Relaxed point defects in ZrSb2O7 (C2/c)

Each is one defect in a periodic cell, named by the atoms that it adds and removes. Nearby atoms may have rearranged, and its site needn't be the most stable one. Unless it was free, the lattice is the bulk crystal's, which may come from another functional.

O in place of one Sb atom (O57Sb15Zr8, charge -4, atomic moments summing to 0.9 μB), loosely relaxed in r2SCAN:
80
Lattice="8.5141 2.4146 5.7989 9.299 2.4146 -5.2544 0.3925 9.6582 -5.5267" pbc="T T T"
O 8.255 11.592 -8.615
O 6.983 9.287 -8.066
O 10.808 12.401 -7.388
Sb 7.727 10.827 -6.965
O 9.376 5.199 -6.569
O 9.429 9.994 -6.596
O 4.18 9.205 -6.406
Sb 11.129 10.85 -6.273
O 13.031 11.554 -6.165
O 8.072 7.54 -5.83
O 6.784 9.815 -5.475
Zr 13.877 13.254 -5.179
O 11.832 9.331 -5.093
O 1.679 9.38 -4.857
O 15.532 12.289 -4.87
O 10.583 6.908 -4.627
O 10.547 11.684 -4.635
O 5.551 7.591 -4.351
Sb 7.687 3.463 -4.269
Sb 7.49 8.393 -4.215
O 14.479 9.95 -3.996
Sb 16.376 10.801 -3.982
O 9.323 4.448 -3.784
Sb 1.956 5.969 -3.772
O 9.161 9.296 -3.846
O 3.901 5.271 -3.721
O 4.001 10.141 -3.645
Sb 11.023 3.648 -3.457
Sb 10.856 8.454 -3.483
O 12.828 12.513 -3.428
O 7.862 6.79 -3.2
O 12.729 7.831 -3.227
O 16.827 9.303 -2.848
Zr 4.703 3.611 -2.661
O 6.512 9.187 -2.729
O 6.585 4.515 -2.609
O 2.692 7.487 -2.646
O 15.634 7.005 -2.47
Zr 4.745 8.411 -2.535
O 11.633 5.214 -2.356
O 11.577 10 -2.327
Zr 13.554 10.915 -2.346
O 1.366 5.125 -2.153
Zr 13.733 6.211 -2.102
O 10.222 7.619 -1.868
Sb 7.295 6.086 -1.52
O 5.344 6.706 -1.501
O 5.4 2.005 -1.419
O 14.276 9.238 -1.352
O 7.973 11.095 -1.365
O 14.014 4.497 -1.303
Sb 16.223 8.505 -1.223
O 3.644 4.46 -1.052
O 8.965 5.211 -1.092
Sb 1.799 3.621 -1.008
O 9.003 10.176 -0.914
Sb 10.658 6.064 -0.777
Sb 10.794 11.018 -0.699
O 12.489 6.869 -0.622
O 7.774 2.781 -0.445
O 7.653 7.614 -0.392
O 15.089 7.413 0.031
O 2.614 2.139 0.139
O 6.497 5.147 0.095
Zr 4.472 5.739 0.315
O 11.373 4.516 0.364
Zr 13.307 8.512 0.371
O 11.355 9.372 0.399
Zr 4.772 1.5 0.528
O 10.104 6.864 0.889
O 4.788 3.572 1.045
Sb 7.134 3.619 1.168
O 13.925 5.218 1.501
O 8.803 4.336 1.715
O 8.777 9.232 1.67
O 6.424 1.965 1.763
Sb 10.568 3.584 1.969
O 11.216 5.12 3.145
O 9.968 2.786 3.61
O 7.616 2.657 4.773

Zr in place of one O atom (O55Sb16Zr9, charge +2), loosely relaxed in r2SCAN:
80
Lattice="8.5141 2.4146 5.7989 9.299 2.4146 -5.2544 0.3925 9.6582 -5.5267" pbc="T T T"
O 8.262 11.686 -8.653
O 6.988 9.343 -8.005
Sb 7.711 10.947 -6.971
O 9.407 5.239 -6.619
O 9.39 10.064 -6.618
O 4.056 9.233 -6.391
Sb 11.068 10.974 -6.316
O 13.042 11.579 -6.219
O 8.139 7.634 -5.778
O 6.846 5.141 -5.365
O 6.804 10 -5.373
Zr 4.888 5.953 -5.344
O 11.796 9.354 -5.273
O 3.105 7.021 -5.172
Zr 13.803 13.236 -5.151
O 15.535 12.329 -4.881
O 1.539 9.367 -4.811
O 10.489 6.958 -4.674
O 10.554 11.678 -4.61
O 5.693 7.563 -4.304
Sb 7.549 3.569 -4.248
Sb 7.478 8.487 -4.22
O 14.429 10.058 -3.977
O 9.157 4.542 -3.798
Sb 2.012 6.04 -3.801
Sb 16.272 10.862 -3.804
O 3.824 5.14 -3.713
Sb 11.022 8.477 -3.657
O 3.868 10.133 -3.7
Sb 10.851 3.663 -3.505
O 12.867 7.635 -3.518
O 9.19 9.237 -3.412
O 12.836 12.608 -3.382
O 16.818 9.347 -2.791
O 6.415 9.407 -2.791
Zr 4.573 3.476 -2.704
O 6.547 4.542 -2.698
O 7.983 7.229 -2.703
Zr 4.582 8.436 -2.749
O 2.614 7.576 -2.649
O 11.792 9.923 -2.579
O 11.669 5.143 -2.388
Zr 13.675 6.116 -2.351
O 15.561 6.996 -2.36
Zr 13.494 10.905 -2.274
O 1.356 5.19 -2.242
O 10.559 7.59 -1.941
O 10.351 2.912 -1.8
O 5.367 1.936 -1.56
O 5.356 6.753 -1.649
Sb 7.216 5.917 -1.492
Sb 7.379 10.995 -1.535
O 14.347 4.395 -1.307
O 14.303 9.188 -1.249
O 9.003 5.301 -1.117
Zr 8.992 8.546 -1.107
Sb 16.245 8.527 -1.14
Sb 1.786 3.696 -1.048
O 3.712 4.385 -0.983
Sb 10.798 5.918 -0.785
Sb 10.63 10.991 -0.663
O 12.667 6.724 -0.646
O 7.665 2.883 -0.425
O 7.446 7.565 -0.281
O 16.624 5.279 -0.114
O 2.502 2.178 0.142
O 6.371 5.14 0.14
Zr 4.434 6.095 0.058
Zr 4.441 1.277 0.186
O 11.432 4.563 0.467
O 10.056 7.226 0.458
O 5.223 2.894 1.197
O 8.813 9.201 1.191
Sb 7.177 3.646 1.267
O 14.121 5.313 1.421
O 8.863 4.525 1.579
Sb 10.478 3.565 2.026
O 7.544 2.11 2.321
O 11.165 5.143 3.151
O 9.927 2.851 3.689

Zr in place of one O atom (O55Sb16Zr9, charge +4), loosely relaxed in r2SCAN:
80
Lattice="8.5141 2.4146 5.7989 9.299 2.4146 -5.2544 0.3925 9.6582 -5.5267" pbc="T T T"
O 7.004 9.329 -8.049
Sb 7.802 10.926 -7.138
O 4.069 9.251 -6.465
O 9.412 10.044 -6.53
Sb 11.187 10.845 -6.393
O 13.051 11.577 -6.178
O 8.216 7.465 -6.007
O 6.758 5.091 -5.465
Zr 13.715 8.536 -5.196
O 11.811 9.338 -5.144
Zr 13.731 13.22 -5.013
O 1.573 9.284 -4.906
O 15.679 12.404 -4.904
O 10.756 11.8 -4.696
O 10.528 6.792 -4.585
Sb 7.425 8.4 -4.528
O 5.386 7.653 -4.401
Sb 7.496 3.635 -4.273
O 14.465 10.159 -4.064
O 9.169 4.504 -3.915
O 9.339 9.113 -3.939
Sb 16.434 10.768 -3.937
Sb 1.954 5.982 -3.812
O 3.884 5.24 -3.697
O 3.889 10.23 -3.742
Zr 9.285 11.033 -3.58
Sb 10.797 3.591 -3.496
Sb 11.005 8.243 -3.463
O 12.899 7.705 -3.4
O 7.785 6.977 -3.262
O 12.822 12.597 -3.305
O 7.998 2.14 -3.14
O 16.739 9.151 -2.974
O 6.654 4.585 -2.666
O 2.726 7.533 -2.713
Zr 4.697 8.526 -2.719
O 2.774 2.736 -2.536
Zr 4.75 3.792 -2.549
O 11.518 5.14 -2.377
O 15.405 6.939 -2.388
O 6.438 9.429 -2.378
O 11.528 9.976 -2.425
Zr 13.46 5.938 -2.324
Zr 13.534 10.812 -2.35
O 1.4 5.264 -2.129
O 10.296 12.261 -2.132
O 10.315 2.77 -1.839
O 10.238 7.616 -1.838
Sb 7.339 6.197 -1.585
O 5.359 6.735 -1.646
O 5.533 1.963 -1.467
O 0.127 2.708 -1.545
O 9.006 10.218 -1.455
Sb 16.227 8.404 -1.277
O 14.275 9.219 -1.3
Sb 7.144 10.866 -1.267
O 14.193 4.432 -1.149
O 8.927 5.211 -1.109
Sb 1.687 3.72 -1.049
O 3.676 4.329 -0.87
Sb 10.611 6.082 -0.744
O 12.536 6.797 -0.695
Sb 10.713 10.872 -0.684
O 7.633 7.691 -0.41
O 16.604 5.183 -0.07
Zr 4.177 1.41 0.005
O 6.343 5.07 -0.014
O 2.336 2.104 0.062
O 7.663 2.239 0.125
O 11.349 9.293 0.338
O 11.432 4.574 0.389
Zr 13.346 8.383 0.386
O 10.089 6.798 0.962
O 5.082 2.882 1.159
Sb 6.927 3.708 1.243
O 8.76 4.179 1.6
O 14.089 5.283 1.551
O 8.789 9.289 1.621
Sb 10.603 3.828 2.02
O 7.152 2.137 2.545

Zr in place of one O atom (O55Sb16Zr9, charge +6), loosely relaxed in r2SCAN:
80
Lattice="8.5141 2.4146 5.7989 9.299 2.4146 -5.2544 0.3925 9.6582 -5.5267" pbc="T T T"
O 8.385 11.753 -8.773
O 6.992 9.371 -8.133
O 10.69 12.405 -7.412
Sb 7.811 10.963 -7.197
O 9.328 5.243 -6.69
O 4.057 9.261 -6.502
O 9.38 10.057 -6.506
Sb 11.166 10.84 -6.432
O 13.048 11.527 -6.183
O 7.918 7.755 -5.955
O 6.765 5.215 -5.372
Zr 13.656 8.59 -5.25
O 11.732 9.341 -5.142
O 15.667 12.314 -5.068
O 1.517 9.319 -4.979
Zr 13.735 13.267 -5.043
O 10.71 11.831 -4.754
O 10.409 6.847 -4.634
O 5.563 7.67 -4.358
Sb 7.49 3.66 -4.283
Sb 7.502 8.002 -4.125
O 14.467 10.128 -4.075
Sb 16.44 10.771 -3.962
O 9.163 4.499 -3.918
O 9.182 9.023 -3.917
Sb 1.947 5.99 -3.83
O 3.866 10.179 -3.809
O 3.899 5.272 -3.707
Zr 9.295 10.977 -3.659
Sb 10.783 3.586 -3.531
O 12.876 7.651 -3.464
Sb 10.997 8.223 -3.473
O 12.8 12.594 -3.367
O 8.039 6.614 -3.05
O 16.762 9.228 -2.889
O 6.682 9.339 -2.779
O 2.765 7.538 -2.738
Zr 4.68 8.619 -2.701
Zr 4.696 3.757 -2.607
O 6.631 4.462 -2.575
O 2.726 2.718 -2.546
O 11.461 9.987 -2.517
O 11.525 5.128 -2.394
Zr 13.539 10.869 -2.392
Zr 13.47 5.938 -2.348
O 15.386 6.956 -2.337
O 10.261 12.248 -2.186
O 1.398 5.302 -2.131
O 10.301 7.632 -1.807
O 5.415 6.769 -1.639
O 5.518 1.929 -1.512
O 9.007 10.182 -1.478
Sb 7.317 6.007 -1.388
O 14.186 4.186 -1.345
O 14.209 9.22 -1.333
Sb 7.185 10.866 -1.316
Sb 16.151 8.507 -1.233
Sb 1.678 3.745 -1.066
O 8.966 5.094 -1.004
O 3.674 4.321 -0.899
Sb 10.617 6.055 -0.755
O 12.592 6.746 -0.676
Sb 10.703 10.893 -0.726
O 7.673 7.61 -0.391
O 16.48 5.235 -0.131
Zr 4.15 1.454 -0.043
O 2.312 2.147 0.058
O 7.597 2.19 0.139
O 6.288 5.057 0.077
Zr 13.286 8.4 0.342
O 11.377 9.342 0.333
O 11.441 4.567 0.372
O 10.127 6.802 0.949
O 5.097 2.833 1.172
Sb 6.925 3.696 1.308
O 14.085 5.29 1.476
O 8.73 4.283 1.618
O 8.794 9.307 1.588
Sb 10.564 3.827 1.982
O 7.229 2.158 2.552

Zr in place of one O atom (O55Sb16Zr9, charge -4), loosely relaxed in r2SCAN:
80
Lattice="8.5141 2.4146 5.7989 9.299 2.4146 -5.2544 0.3925 9.6582 -5.5267" pbc="T T T"
O 8.235 11.65 -8.566
O 6.81 9.391 -7.68
Sb 7.679 10.927 -6.86
O 9.437 5.202 -6.595
O 9.403 10.083 -6.581
O 4.101 9.281 -6.383
Sb 11.117 10.969 -6.39
O 13.044 11.67 -6.383
O 8.156 7.648 -5.703
O 12.06 9.424 -5.609
O 6.95 5.159 -5.267
O 6.804 10.054 -5.202
Zr 13.749 13.238 -5.241
O 3.301 7.02 -5.129
Zr 13.717 8.51 -5.106
O 1.536 9.38 -4.903
O 15.469 12.51 -4.912
O 10.667 11.642 -4.65
O 10.596 6.757 -4.641
O 5.707 7.508 -4.355
Sb 7.552 3.534 -4.175
Sb 7.401 8.468 -4.126
O 14.417 10.114 -3.987
Sb 2.045 5.997 -3.901
Sb 10.828 8.575 -3.755
O 3.865 9.99 -3.803
O 9.174 4.489 -3.741
O 3.831 5.102 -3.684
Sb 16.388 10.951 -3.682
Sb 10.911 3.641 -3.605
O 12.867 7.735 -3.491
O 12.913 12.566 -3.309
O 8.831 9.33 -3.128
Zr 4.49 8.278 -2.894
Zr 4.517 3.362 -2.768
O 11.947 5.07 -2.79
O 7.937 7.058 -2.822
O 2.482 7.63 -2.806
O 16.733 9.18 -2.763
O 6.469 4.494 -2.696
O 6.245 9.303 -2.7
Zr 13.577 6.144 -2.412
O 11.797 10.014 -2.391
O 1.367 5.173 -2.306
O 15.554 6.93 -2.289
Zr 13.561 10.817 -2.266
O 10.522 7.63 -1.956
O 10.385 2.944 -1.846
O 5.259 6.702 -1.706
O 5.391 2.036 -1.495
Sb 7.07 5.949 -1.498
Sb 7.307 10.957 -1.454
O 14.323 4.438 -1.342
O 14.335 9.127 -1.19
Sb 1.815 3.687 -1.059
Zr 9.001 8.531 -1.081
Sb 16.274 8.493 -1.081
O 3.741 4.34 -1.019
O 8.708 5.221 -1.012
Sb 10.626 5.713 -0.836
O 12.779 6.725 -0.671
Sb 10.725 10.898 -0.723
O 7.376 7.604 -0.352
O 7.71 2.828 -0.319
O 16.601 5.278 -0.054
O 2.515 2.047 -0.031
Zr 4.432 1.285 0.199
O 6.311 5.122 0.189
O 10.06 7.116 0.501
Zr 13.463 8.184 0.458
O 11.553 4.613 0.782
O 9.148 9.323 0.917
O 5.255 2.902 1.166
Sb 7.157 3.662 1.338
O 14.142 5.358 1.383
O 8.911 4.43 1.595
Sb 10.553 3.495 2.06
O 7.496 2.132 2.409
O 11.121 5.098 3.207
O 9.904 2.773 3.664

Zr in place of one O atom (O55Sb16Zr9, charge +3, atomic moments summing to 0.8 μB), loosely relaxed in r2SCAN:
80
Lattice="8.5141 2.4146 5.7989 9.299 2.4146 -5.2544 0.3925 9.6582 -5.5267" pbc="T T T"
O 8.27 11.682 -8.652
O 6.972 9.367 -8.035
Sb 7.712 10.95 -6.966
O 9.406 5.24 -6.62
O 9.391 10.053 -6.626
O 4.052 9.255 -6.409
Sb 11.063 10.969 -6.319
O 13.039 11.59 -6.201
O 8.127 7.639 -5.784
O 6.838 5.142 -5.365
O 6.795 10.003 -5.353
Zr 4.895 5.959 -5.347
O 11.801 9.371 -5.252
Zr 13.806 13.223 -5.128
O 15.623 12.344 -4.981
O 1.558 9.338 -4.807
O 10.494 6.969 -4.674
O 10.551 11.674 -4.611
O 5.67 7.609 -4.292
Sb 7.549 3.569 -4.235
Sb 7.486 8.485 -4.215
O 14.416 10.109 -4.005
O 9.166 4.531 -3.809
Sb 2 6.045 -3.816
Sb 16.275 10.869 -3.819
O 3.822 5.179 -3.733
O 3.902 10.127 -3.702
Sb 11.019 8.483 -3.646
Sb 10.862 3.657 -3.511
O 12.871 7.679 -3.494
O 9.186 9.226 -3.396
O 12.834 12.599 -3.379
O 7.925 11.739 -3.205
O 16.8 9.353 -2.799
Zr 4.564 3.483 -2.713
O 6.538 4.534 -2.702
O 7.987 7.194 -2.714
O 2.645 7.577 -2.665
Zr 4.601 8.459 -2.705
O 6.519 9.387 -2.669
O 11.717 9.938 -2.492
O 11.68 5.135 -2.389
O 1.353 5.196 -2.252
Zr 13.664 6.133 -2.347
O 15.565 6.989 -2.349
Zr 13.5 10.891 -2.272
O 10.552 7.561 -1.946
O 10.36 2.903 -1.81
O 5.375 1.955 -1.564
O 5.362 6.747 -1.647
Sb 7.22 5.891 -1.488
Sb 7.352 11.028 -1.522
O 14.34 4.407 -1.291
O 14.299 9.192 -1.257
Sb 1.778 3.706 -1.051
O 9.006 5.273 -1.117
Zr 8.985 8.491 -1.117
Sb 16.249 8.528 -1.145
O 3.707 4.388 -0.985
Sb 10.799 5.9 -0.784
Sb 10.651 11.011 -0.674
O 12.663 6.737 -0.639
O 7.673 2.876 -0.411
O 7.447 7.533 -0.279
O 16.653 5.28 -0.105
O 2.492 2.175 0.139
O 6.365 5.13 0.146
Zr 4.436 6.089 0.05
Zr 4.434 1.304 0.171
O 11.447 4.555 0.47
O 10.042 7.203 0.457
O 11.537 9.422 0.512
O 5.217 2.904 1.206
O 8.813 9.199 1.171
Sb 7.173 3.641 1.277
O 14.125 5.302 1.424
O 8.857 4.519 1.592
Sb 10.475 3.563 2.019
O 11.162 5.135 3.154
O 9.891 2.842 3.682

Zr in place of one O atom (O55Sb16Zr9, charge +5, atomic moments summing to 0.7 μB), loosely relaxed in r2SCAN:
80
Lattice="8.5141 2.4146 5.7989 9.299 2.4146 -5.2544 0.3925 9.6582 -5.5267" pbc="T T T"
O 6.993 9.343 -8.092
Sb 7.804 10.938 -7.181
O 9.377 5.171 -6.761
O 4.064 9.25 -6.481
O 9.395 10.042 -6.544
Sb 11.17 10.839 -6.414
O 13.052 11.548 -6.189
O 8.104 7.58 -6.011
O 6.75 5.137 -5.438
Zr 13.678 8.556 -5.227
O 11.77 9.336 -5.148
O 15.664 12.356 -4.981
Zr 13.731 13.238 -5.029
O 1.543 9.297 -4.937
O 10.74 11.809 -4.726
O 10.465 6.821 -4.613
O 5.478 7.662 -4.383
Sb 7.489 3.641 -4.292
Sb 7.463 8.215 -4.319
O 14.46 10.137 -4.073
Sb 16.431 10.759 -3.956
O 9.158 4.503 -3.923
O 9.272 9.085 -3.928
Sb 1.944 5.98 -3.826
O 3.875 10.206 -3.779
O 3.887 5.255 -3.71
Zr 9.292 11.028 -3.604
Sb 10.782 3.59 -3.514
Sb 10.998 8.234 -3.468
O 12.884 7.679 -3.432
O 12.808 12.594 -3.333
O 8.002 2.12 -3.198
O 7.9 6.79 -3.18
O 16.747 9.169 -2.953
O 2.732 7.53 -2.73
Zr 4.669 8.558 -2.72
Zr 4.722 3.774 -2.582
O 6.641 4.518 -2.631
O 2.748 2.728 -2.545
O 6.556 9.374 -2.547
O 11.497 9.982 -2.467
O 11.513 5.138 -2.393
O 15.389 6.94 -2.379
Zr 13.529 10.834 -2.376
Zr 13.457 5.932 -2.337
O 10.285 12.264 -2.151
O 1.392 5.277 -2.135
O 10.31 2.764 -1.857
O 10.258 7.623 -1.827
O 5.373 6.741 -1.653
O 5.522 1.945 -1.497
Sb 7.319 6.097 -1.498
O 9.006 10.208 -1.47
Sb 16.185 8.439 -1.271
O 14.242 9.217 -1.32
Sb 7.149 10.846 -1.302
O 14.176 4.322 -1.242
Sb 1.676 3.73 -1.059
O 8.941 5.154 -1.068
O 3.67 4.318 -0.887
Sb 10.608 6.068 -0.755
O 12.553 6.775 -0.692
Sb 10.706 10.883 -0.702
O 7.64 7.65 -0.413
O 16.542 5.191 -0.108
Zr 4.153 1.432 -0.03
O 6.318 5.056 0.012
O 2.313 2.122 0.055
O 7.613 2.182 0.133
O 11.361 9.316 0.336
O 11.433 4.569 0.374
Zr 13.313 8.39 0.354
O 10.1 6.793 0.952
O 5.077 2.856 1.157
Sb 6.913 3.689 1.259
O 14.082 5.279 1.511
O 8.742 4.181 1.591
O 8.785 9.29 1.594
Sb 10.587 3.829 1.997
O 7.174 2.143 2.544

Zr in place of one O atom (O55Sb16Zr9, charge -3, atomic moments summing to 0.9 μB), loosely relaxed in r2SCAN:
80
Lattice="8.5141 2.4146 5.7989 9.299 2.4146 -5.2544 0.3925 9.6582 -5.5267" pbc="T T T"
O 8.328 11.689 -8.612
O 7.058 9.315 -7.96
Sb 7.725 10.934 -6.957
O 9.406 5.2 -6.667
O 9.427 10.105 -6.556
O 4.079 9.348 -6.394
O 13.065 11.723 -6.381
Sb 11.144 11.001 -6.336
O 8.206 7.659 -5.704
O 12.095 9.446 -5.552
O 6.774 10.026 -5.378
O 6.938 5.159 -5.323
Zr 4.923 5.833 -5.305
Zr 13.749 13.247 -5.208
O 3.353 7.168 -5.005
O 1.542 9.335 -4.823
O 15.412 12.343 -4.818
O 10.56 6.727 -4.562
O 10.633 11.693 -4.636
O 5.749 7.533 -4.373
Sb 7.582 3.549 -4.238
Sb 7.413 8.539 -4.179
O 14.424 9.981 -3.922
O 9.192 4.495 -3.769
Sb 1.892 6.042 -3.782
O 3.921 10.091 -3.833
Sb 16.195 10.849 -3.841
O 3.796 5.076 -3.719
Sb 10.871 8.519 -3.711
Sb 10.91 3.62 -3.522
O 12.877 7.671 -3.506
O 12.882 12.366 -3.369
O 8.869 9.348 -3.152
Zr 4.469 8.339 -2.975
Zr 4.436 3.337 -2.928
O 6.44 4.479 -2.772
O 7.883 7.164 -2.783
O 6.264 9.37 -2.764
O 16.891 9.408 -2.766
O 2.497 7.75 -2.73
O 11.887 5.096 -2.648
O 2.632 2.499 -2.381
Zr 13.602 6.128 -2.38
O 15.602 7.039 -2.382
O 11.879 9.851 -2.184
Zr 13.538 10.824 -2.179
O 1.45 5.142 -2.105
O 10.451 7.503 -1.984
O 10.248 12.239 -1.882
O 10.371 2.994 -1.763
O 5.423 1.933 -1.653
O 5.216 6.7 -1.746
Sb 7.02 5.92 -1.587
Sb 7.355 10.983 -1.536
O 14.365 4.438 -1.299
O 14.406 9.17 -1.19
O 8.723 5.335 -1.108
Zr 8.91 8.473 -1.125
Sb 16.288 8.556 -1.119
Sb 1.788 3.63 -0.967
O 3.782 4.184 -0.977
Sb 10.635 5.777 -0.795
O 12.785 6.797 -0.686
Sb 10.738 10.817 -0.608
O 7.679 2.856 -0.389
O 7.278 7.568 -0.343
O 16.66 5.267 -0.101
Zr 4.396 1.436 0.071
O 2.43 2.035 0.084
O 6.341 5.129 0.136
Zr 4.384 5.971 0.073
O 10.019 7.316 0.392
O 11.777 4.747 1.13
O 8.62 9.258 1.056
O 5.267 2.919 1.162
Sb 7.194 3.688 1.278
O 14.228 5.278 1.345
O 8.97 4.446 1.565
Sb 10.567 3.467 2.139
O 7.497 2.139 2.33

Zr in place of one Sb atom (O56Sb15Zr9, charge -1), loosely relaxed in r2SCAN:
80
Lattice="8.5141 2.4146 5.7989 9.299 2.4146 -5.2544 0.3925 9.6582 -5.5267" pbc="T T T"
O 8.235 11.713 -8.642
O 6.99 9.34 -8.105
Sb 7.717 10.897 -6.996
O 9.386 5.198 -6.631
O 9.399 10.038 -6.625
O 4.155 9.206 -6.435
Sb 11.089 10.898 -6.281
O 13.025 11.586 -6.174
O 8.056 7.612 -5.902
O 6.795 5.143 -5.377
O 6.789 9.963 -5.386
Zr 13.729 8.441 -5.113
O 11.801 9.358 -5.127
Zr 13.821 13.282 -5.137
O 15.614 12.319 -5.009
O 1.652 9.318 -4.897
O 10.523 6.891 -4.637
O 10.531 11.707 -4.636
O 5.553 7.671 -4.374
Sb 7.517 3.617 -4.203
Sb 7.494 8.395 -4.25
O 14.476 10.068 -4.034
O 9.177 9.269 -3.851
Sb 16.415 10.833 -3.949
O 9.206 4.472 -3.846
Sb 1.977 6.01 -3.784
O 3.912 5.275 -3.674
O 3.922 10.136 -3.688
Sb 10.886 3.602 -3.507
Sb 10.875 8.416 -3.504
O 12.807 7.692 -3.421
O 12.828 12.531 -3.41
O 7.857 6.855 -3.143
O 16.782 9.292 -2.854
O 6.537 9.286 -2.709
O 2.704 2.708 -2.63
Zr 4.632 3.605 -2.635
O 6.574 4.546 -2.612
O 2.699 7.531 -2.636
Zr 4.667 8.464 -2.633
O 11.592 5.143 -2.383
O 15.492 6.972 -2.369
O 11.658 9.943 -2.368
Zr 13.567 10.871 -2.367
Zr 13.574 6.01 -2.342
O 1.433 5.184 -2.14
O 10.352 2.783 -1.859
O 10.332 7.592 -1.865
O 10.365 12.418 -1.872
O 5.367 1.941 -1.583
O 5.362 6.776 -1.575
Sb 7.312 6.092 -1.477
Zr 7.45 10.867 -1.496
O 14.154 4.365 -1.322
O 14.278 9.184 -1.302
Sb 16.219 8.483 -1.208
O 8.985 5.216 -1.092
O 9.158 10.005 -1.062
Sb 1.77 3.653 -1.022
O 3.718 4.365 -0.921
Sb 10.685 6.059 -0.748
O 12.618 6.788 -0.663
Sb 10.766 10.906 -0.725
O 7.647 2.814 -0.412
O 7.642 7.637 -0.371
O 16.477 5.171 -0.014
O 2.515 2.126 0.122
O 6.395 5.152 0.134
Zr 4.473 1.236 0.155
O 11.423 4.537 0.403
Zr 13.366 8.42 0.413
O 11.468 9.377 0.44
O 10.146 6.9 0.888
O 5.166 2.927 1.149
Sb 7.145 3.633 1.248
O 14.069 5.327 1.466
O 8.834 4.472 1.645
O 8.802 9.282 1.667
Sb 10.508 3.581 2.003
O 7.415 2.122 2.343

Sb in place of one O atom (O55Sb17Zr8, charge +1), loosely relaxed in r2SCAN:
80
Lattice="8.5141 2.4146 5.7989 9.299 2.4146 -5.2544 0.3925 9.6582 -5.5267" pbc="T T T"
O 8.254 11.698 -8.657
O 6.958 9.334 -8.001
Sb 7.705 10.938 -6.984
O 9.402 5.217 -6.616
O 9.393 10.065 -6.644
O 4.069 9.231 -6.399
Sb 11.07 10.963 -6.316
O 13.046 11.579 -6.197
O 8.113 7.619 -5.808
O 6.809 9.999 -5.386
O 6.808 5.166 -5.33
O 11.793 9.341 -5.278
O 3.057 7.009 -5.168
Zr 13.844 13.215 -5.125
O 15.559 12.285 -4.87
O 1.521 9.392 -4.78
O 10.501 6.903 -4.684
O 10.559 11.685 -4.618
O 5.66 7.595 -4.328
Sb 7.54 3.599 -4.228
Sb 7.482 8.473 -4.237
O 14.43 10.038 -3.976
O 9.158 4.56 -3.776
Sb 2.018 6.035 -3.762
Sb 16.283 10.829 -3.767
O 3.851 5.162 -3.692
Sb 10.985 8.441 -3.678
O 3.865 10.13 -3.694
O 9.203 9.254 -3.645
Sb 10.853 3.679 -3.485
O 12.856 7.62 -3.524
O 12.833 12.593 -3.389
O 7.966 7.191 -2.76
O 16.797 9.299 -2.769
O 6.423 9.419 -2.822
Zr 4.587 3.495 -2.697
O 6.551 4.538 -2.673
Zr 4.618 8.467 -2.715
O 2.645 7.572 -2.629
O 11.763 9.883 -2.593
O 11.684 5.135 -2.382
O 15.555 6.978 -2.353
Zr 13.667 6.116 -2.347
Zr 13.454 10.872 -2.298
O 1.368 5.175 -2.207
O 10.519 7.509 -1.984
O 10.361 2.911 -1.784
O 5.362 1.945 -1.554
O 5.373 6.766 -1.635
Sb 7.233 5.929 -1.489
Sb 7.396 11.053 -1.54
O 14.329 4.397 -1.298
O 14.284 9.172 -1.27
Sb 1.792 3.658 -1.057
O 9.008 5.276 -1.116
Sb 16.229 8.491 -1.12
O 3.717 4.376 -0.975
Sb 9.015 8.578 -1.039
Sb 10.794 5.918 -0.782
O 12.654 6.743 -0.651
Sb 10.599 11.08 -0.669
O 7.668 2.871 -0.439
O 7.485 7.483 -0.215
O 16.602 5.354 -0.107
O 2.514 2.153 0.129
O 6.353 5.12 0.125
Zr 4.421 6.084 0.05
Zr 4.464 1.249 0.199
O 11.454 4.556 0.449
Zr 13.345 8.428 0.426
O 10.071 7.183 0.519
O 5.22 2.883 1.204
Sb 7.174 3.655 1.242
O 14.122 5.298 1.436
O 8.796 9.201 1.403
O 8.861 4.543 1.545
Sb 10.483 3.592 1.987
O 7.566 2.138 2.299
O 11.176 5.176 3.112
O 9.95 2.95 3.674
